Relaxed structures: F-43m GaSb(100) on Cmce P(010)

6 cells of GaSb(100) on 8 of P(010), with [011] along [001]; the film is strained by +3.8% and +1.5% in the plane and −2.4% along its normal. The learned potential PET-MAD placed the film on the substrate, for up to three pairs of terminations. DFT then relaxed up to 6 Å on each side of the interface, with the rest of the substrate held and the rest of the film rigid, and the same atoms of each slab alone.

The strained slab of F-43m GaSb(100) alone (48 Ga and 48 Sb atoms), relaxed in r2SCAN+rVV10:
96
Lattice="0 8.9673 0 -13.1486 -4.4837 0 0 0 34.56" pbc="T T F"
Ga -8.78 2.264 6.606
Ga -0.014 2.263 6.606
Ga -4.397 6.747 6.606
Sb -8.78 -0.265 6.676
Sb -4.397 0.308 6.677
Sb -4.397 4.219 6.676
Sb -8.78 4.792 6.677
Sb -0.015 4.792 6.676
Sb -0.014 8.702 6.676
Ga -10.971 0.022 8.3
Ga -6.589 0.022 8.301
Ga -2.205 0.022 8.3
Ga -10.972 4.505 8.301
Ga -6.588 4.505 8.3
Ga -2.206 4.506 8.301
Sb -10.971 -2.22 9.808
Sb -6.589 -2.22 9.808
Sb -10.972 2.263 9.808
Sb -6.588 2.264 9.808
Sb -2.206 2.263 9.808
Sb -2.205 6.747 9.808
Ga -8.78 -2.222 11.316
Ga -8.78 2.262 11.316
Ga -4.397 2.262 11.316
Ga -0.014 2.262 11.316
Ga -4.397 6.745 11.316
Ga -0.014 6.745 11.316
Sb -8.78 0.02 12.788
Sb -4.397 0.02 12.788
Sb -0.014 0.02 12.788
Sb -8.78 4.504 12.788
Sb -4.397 4.504 12.788
Sb -0.014 4.504 12.788
Ga -10.972 0.02 14.296
Ga -6.589 0.02 14.296
Ga -2.206 0.02 14.296
Ga -10.972 4.504 14.296
Ga -6.589 4.504 14.296
Ga -2.206 4.504 14.296
Sb -10.972 -2.221 15.768
Sb -6.589 -2.221 15.768
Sb -10.972 2.262 15.768
Sb -6.589 2.262 15.768
Sb -2.206 2.262 15.768
Sb -2.206 6.746 15.768
Ga -8.78 -2.222 17.277
Ga -8.78 2.262 17.277
Ga -4.397 2.262 17.277
Ga -0.014 2.262 17.277
Ga -4.397 6.745 17.277
Ga -0.014 6.745 17.277
Sb -8.78 0.02 18.749
Sb -4.397 0.02 18.749
Sb -0.014 0.02 18.749
Sb -8.78 4.504 18.749
Sb -4.397 4.504 18.749
Sb -0.014 4.504 18.749
Ga -10.972 0.02 20.257
Ga -6.589 0.02 20.257
Ga -2.206 0.02 20.257
Ga -10.972 4.504 20.257
Ga -6.589 4.504 20.257
Ga -2.206 4.504 20.257
Sb -10.972 -2.221 21.729
Sb -6.589 -2.221 21.729
Sb -10.972 2.262 21.729
Sb -6.589 2.262 21.729
Sb -2.206 2.262 21.729
Sb -2.206 6.746 21.729
Ga -8.78 -2.222 23.238
Ga -8.78 2.262 23.238
Ga -4.397 2.262 23.238
Ga -0.014 2.262 23.238
Ga -4.397 6.745 23.238
Ga -0.014 6.745 23.238
Sb -8.782 0.016 24.697
Sb -4.4 0.026 24.696
Sb -0.017 0.016 24.697
Sb -8.783 4.51 24.696
Sb -4.4 4.5 24.697
Sb -0.017 4.51 24.696
Ga -10.976 0.018 26.251
Ga -6.591 0.021 26.252
Ga -2.21 0.018 26.251
Ga -10.974 4.505 26.252
Ga -6.593 4.502 26.251
Ga -2.208 4.505 26.252
Sb -11.276 -2.219 27.807
Sb -10.657 2.262 27.81
Sb -6.893 2.264 27.807
Sb -1.891 2.262 27.81
Sb -6.274 6.746 27.81
Sb -2.51 6.748 27.807
Ga -8.773 -2.225 27.908
Ga -4.39 2.259 27.908
Ga -0.007 6.742 27.908

The interface (48 Ga, 160 P and 48 Sb atoms), relaxed in r2SCAN+rVV10:
256
Lattice="0 8.9673 0 -13.1486 -4.4837 0 0 0 64" pbc="T T F"
P -11.513 -2.591 7.446
P -8.226 -2.591 7.446
P -9.87 0.436 7.439
P -6.582 0.436 7.439
P -3.295 0.436 7.439
P -0.008 0.436 7.439
P -11.513 1.893 7.446
P -8.226 1.893 7.446
P -4.939 1.893 7.446
P -1.651 1.893 7.446
P -9.87 4.92 7.439
P -6.582 4.92 7.439
P -3.295 4.92 7.439
P -0.008 4.92 7.439
P -4.939 6.376 7.446
P -1.651 6.376 7.446
P -11.512 -1.809 9.536
P -8.225 -1.809 9.536
P -9.87 -0.346 9.531
P -6.583 -0.346 9.531
P -3.296 -0.346 9.531
P -11.512 2.674 9.536
P -8.225 2.674 9.536
P -4.938 2.674 9.536
P -1.651 2.674 9.536
P -9.87 4.137 9.531
P -6.583 4.137 9.531
P -3.296 4.137 9.531
P -0.009 4.137 9.531
P -4.938 7.158 9.536
P -1.651 7.158 9.536
P -0.009 8.621 9.531
P -9.861 -2.629 12.751
P -11.505 0.387 12.751
P -8.218 0.387 12.751
P -4.931 0.387 12.751
P -1.644 0.387 12.751
P -9.861 1.855 12.751
P -6.574 1.855 12.751
P -3.287 1.855 12.751
P 0 1.855 12.751
P -11.505 4.871 12.751
P -8.218 4.871 12.751
P -4.931 4.871 12.751
P -1.644 4.871 12.751
P -6.574 6.339 12.751
P -3.287 6.339 12.751
P 0 6.339 12.751
P -9.861 -1.855 14.862
P -6.574 -1.855 14.862
P -11.505 -0.387 14.862
P -8.218 -0.387 14.862
P -4.931 -0.387 14.862
P -1.644 -0.387 14.862
P -9.861 2.629 14.862
P -6.574 2.629 14.862
P -3.287 2.629 14.862
P 0 2.629 14.862
P -11.505 4.097 14.862
P -8.218 4.097 14.862
P -4.931 4.097 14.862
P -1.644 4.097 14.862
P -3.287 7.112 14.862
P 0 7.112 14.862
P -11.505 -2.629 18.081
P -8.218 -2.629 18.081
P -9.861 0.387 18.081
P -6.574 0.387 18.081
P -3.287 0.387 18.081
P 0 0.387 18.081
P -11.505 1.855 18.081
P -8.218 1.855 18.081
P -4.931 1.855 18.081
P -1.644 1.855 18.081
P -9.861 4.871 18.081
P -6.574 4.871 18.081
P -3.287 4.871 18.081
P 0 4.871 18.081
P -4.931 6.339 18.081
P -1.644 6.339 18.081
P -11.505 -1.855 20.192
P -8.218 -1.855 20.192
P -9.861 -0.387 20.192
P -6.574 -0.387 20.192
P -3.287 -0.387 20.192
P -11.505 2.629 20.192
P -8.218 2.629 20.192
P -4.931 2.629 20.192
P -1.644 2.629 20.192
P -9.861 4.097 20.192
P -6.574 4.097 20.192
P -3.287 4.097 20.192
P 0 4.097 20.192
P -4.931 7.112 20.192
P -1.644 7.112 20.192
P 0 8.58 20.192
P -9.861 -2.629 23.41
P -11.505 0.387 23.41
P -8.218 0.387 23.41
P -4.931 0.387 23.41
P -1.644 0.387 23.41
P -9.861 1.855 23.41
P -6.574 1.855 23.41
P -3.287 1.855 23.41
P 0 1.855 23.41
P -11.505 4.871 23.41
P -8.218 4.871 23.41
P -4.931 4.871 23.41
P -1.644 4.871 23.41
P -6.574 6.339 23.41
P -3.287 6.339 23.41
P 0 6.339 23.41
P -9.861 -1.855 25.521
P -6.574 -1.855 25.521
P -11.505 -0.387 25.521
P -8.218 -0.387 25.521
P -4.931 -0.387 25.521
P -1.644 -0.387 25.521
P -9.861 2.629 25.521
P -6.574 2.629 25.521
P -3.287 2.629 25.521
P 0 2.629 25.521
P -11.505 4.097 25.521
P -8.218 4.097 25.521
P -4.931 4.097 25.521
P -1.644 4.097 25.521
P -3.287 7.112 25.521
P 0 7.112 25.521
P -3.19 0.147 28.616
P -13.08 0.204 28.633
P -4.814 1.65 28.623
P -1.607 1.707 28.65
P -1.604 6.141 28.573
P -13.079 -4.199 28.749
P -6.588 0.33 28.656
P -9.792 0.427 28.741
P -11.524 1.79 28.718
P -3.312 4.74 28.704
P -8.218 6.147 28.689
P -11.408 -2.774 28.796
P -8.141 1.888 28.795
P -4.976 6.214 28.794
P -9.829 4.665 28.893
P -6.595 4.753 29.147
P -8.248 -1.723 30.642
P -4.962 2.555 30.615
P -1.602 7.002 30.641
P -13.145 -0.517 30.764
P -3.215 -0.482 30.767
P -6.525 -0.368 30.801
P -1.632 2.485 30.772
P -3.288 3.95 30.799
P -11.462 -1.918 30.899
P -9.9 -0.317 30.877
P -11.559 2.459 30.869
P -13.143 3.991 30.86
P -4.909 7.05 30.867
P -9.917 3.908 31.047
P -8.163 2.53 31.208
P -6.709 4.233 31.412
Sb -8.283 5.901 32.775
Sb -4.679 1.338 32.919
Sb -1.737 5.766 33.117
Ga -7.014 2.364 33.798
Ga -12.965 -2.219 33.923
Ga -2.473 2.245 34.101
Ga -6.292 -2.146 34.233
Ga -3.787 6.971 34.219
Ga -12.636 2.207 34.364
Sb -11.728 4.569 35.245
Sb -11.686 -0.111 35.318
Sb -7.278 0.09 35.405
Sb -7.222 4.483 35.508
Sb -2.872 4.439 35.593
Sb -2.956 0.066 35.665
Ga -9.476 -0.021 36.938
Ga -9.511 4.475 36.932
Ga -5.193 0.042 37.05
Ga -0.655 -0.028 36.993
Ga -0.634 4.479 37.015
Ga -5.102 4.461 37.062
Sb -9.482 -2.248 38.482
Sb -9.482 2.236 38.482
Sb -5.099 2.236 38.482
Sb -0.716 2.236 38.482
Sb -5.099 6.72 38.482
Sb -0.716 6.72 38.482
Ga -11.673 -2.248 39.99
Ga -7.29 -2.248 39.99
Ga -11.673 2.236 39.99
Ga -7.29 2.236 39.99
Ga -2.907 2.236 39.99
Ga -2.907 6.719 39.99
Sb -11.673 -0.006 41.462
Sb -7.29 -0.006 41.462
Sb -2.907 -0.006 41.462
Sb -11.673 4.478 41.462
Sb -7.29 4.478 41.462
Sb -2.907 4.478 41.462
Ga -9.482 -0.006 42.971
Ga -5.099 -0.006 42.971
Ga -0.716 -0.006 42.971
Ga -9.482 4.477 42.971
Ga -5.099 4.477 42.971
Ga -0.716 4.477 42.971
Sb -9.482 -2.248 44.443
Sb -9.482 2.236 44.443
Sb -5.099 2.236 44.443
Sb -0.716 2.236 44.443
Sb -5.099 6.72 44.443
Sb -0.716 6.72 44.443
Ga -11.673 -2.248 45.951
Ga -7.29 -2.248 45.951
Ga -11.673 2.236 45.951
Ga -7.29 2.236 45.951
Ga -2.907 2.236 45.951
Ga -2.907 6.719 45.951
Sb -11.673 -0.006 47.423
Sb -7.29 -0.006 47.423
Sb -2.907 -0.006 47.423
Sb -11.673 4.478 47.423
Sb -7.29 4.478 47.423
Sb -2.907 4.478 47.423
Ga -9.482 -0.006 48.932
Ga -5.099 -0.006 48.932
Ga -0.716 -0.006 48.932
Ga -9.482 4.477 48.932
Ga -5.099 4.477 48.932
Ga -0.716 4.477 48.932
Sb -9.482 -2.248 50.404
Sb -9.482 2.236 50.404
Sb -5.099 2.236 50.404
Sb -0.716 2.236 50.404
Sb -5.099 6.72 50.404
Sb -0.716 6.72 50.404
Ga -11.651 -2.244 51.916
Ga -7.312 -2.244 51.921
Ga -11.695 2.24 51.921
Ga -7.269 2.24 51.916
Ga -2.929 2.24 51.921
Ga -2.886 6.724 51.916
Sb -11.668 -0.004 53.411
Sb -7.286 0 53.412
Sb -2.902 -0.004 53.411
Sb -11.669 4.484 53.412
Sb -7.285 4.479 53.411
Sb -2.903 4.484 53.412
Ga -5.092 -0.619 54.788
Ga -9.476 0.596 54.791
Ga -0.711 0.596 54.791
Ga -9.475 3.865 54.788
Ga -0.71 3.865 54.788
Ga -5.093 5.079 54.791
Sb -9.536 2.234 56.744
Sb -0.771 2.234 56.744
Sb -5.153 6.718 56.744

The strained slab of F-43m GaSb(100) alone (48 Ga and 48 Sb atoms), relaxed in r2SCAN+rVV10:
96
Lattice="0 8.9673 0 -13.1486 -4.4837 0 0 0 38.4" pbc="T T F"
Sb -4.329 1.394 7.033
Sb -7.364 4.879 7.294
Sb -1.931 6.02 7.747
Ga -3.799 -1.047 8.186
Ga -5.976 6.742 8.359
Ga -6.227 1.835 8.873
Ga -2.576 2.161 8.86
Ga 0.001 2.164 9.007
Ga -12.86 2.138 9.11
Sb -11.697 -0.141 9.932
Sb -11.714 4.447 9.868
Sb -7.276 -0.351 9.981
Sb -7.214 4.102 9.957
Sb -2.773 4.503 10.024
Sb -2.916 0.071 10.411
Ga -9.462 -0.06 11.54
Ga -9.473 4.395 11.51
Ga -5.059 4.492 11.508
Ga -0.616 -0.088 11.645
Ga -0.642 4.437 11.614
Ga -5.221 -0.031 11.659
Sb -9.467 -2.296 13.069
Sb -9.467 2.188 13.069
Sb -5.085 2.188 13.069
Sb -0.702 2.188 13.069
Sb -5.085 6.671 13.069
Sb -0.702 6.671 13.069
Ga -11.659 -2.297 14.578
Ga -7.276 -2.297 14.578
Ga -11.659 2.187 14.578
Ga -7.276 2.187 14.578
Ga -2.893 2.187 14.578
Ga -2.893 6.671 14.578
Sb -11.659 -0.054 16.05
Sb -7.276 -0.054 16.05
Sb -2.893 -0.054 16.05
Sb -11.659 4.429 16.05
Sb -7.276 4.429 16.05
Sb -2.893 4.429 16.05
Ga -9.467 -0.055 17.558
Ga -5.085 -0.055 17.558
Ga -0.702 -0.055 17.558
Ga -9.467 4.429 17.558
Ga -5.085 4.429 17.558
Ga -0.702 4.429 17.558
Sb -9.467 -2.296 19.03
Sb -9.467 2.188 19.03
Sb -5.085 2.188 19.03
Sb -0.702 2.188 19.03
Sb -5.085 6.671 19.03
Sb -0.702 6.671 19.03
Ga -11.659 -2.297 20.539
Ga -7.276 -2.297 20.539
Ga -11.659 2.187 20.539
Ga -7.276 2.187 20.539
Ga -2.893 2.187 20.539
Ga -2.893 6.671 20.539
Sb -11.659 -0.054 22.011
Sb -7.276 -0.054 22.011
Sb -2.893 -0.054 22.011
Sb -11.659 4.429 22.011
Sb -7.276 4.429 22.011
Sb -2.893 4.429 22.011
Ga -9.467 -0.055 23.519
Ga -5.085 -0.055 23.519
Ga -0.702 -0.055 23.519
Ga -9.467 4.429 23.519
Ga -5.085 4.429 23.519
Ga -0.702 4.429 23.519
Sb -9.467 -2.296 24.991
Sb -9.467 2.188 24.991
Sb -5.085 2.188 24.991
Sb -0.702 2.188 24.991
Sb -5.085 6.671 24.991
Sb -0.702 6.671 24.991
Ga -11.637 -2.292 26.504
Ga -7.298 -2.292 26.509
Ga -11.68 2.191 26.509
Ga -7.255 2.192 26.504
Ga -2.915 2.191 26.509
Ga -2.872 6.675 26.504
Sb -11.654 -0.053 27.999
Sb -2.888 -0.053 27.999
Sb -7.272 -0.049 28
Sb -11.654 4.435 28
Sb -7.271 4.431 27.999
Sb -2.889 4.435 28
Ga -5.078 -0.667 29.376
Ga -9.462 0.547 29.379
Ga -0.696 0.547 29.379
Ga -9.461 3.816 29.376
Ga -0.695 3.816 29.376
Ga -5.079 5.031 29.379
Sb -9.522 2.186 31.331
Sb -0.756 2.186 31.331
Sb -5.139 6.669 31.331
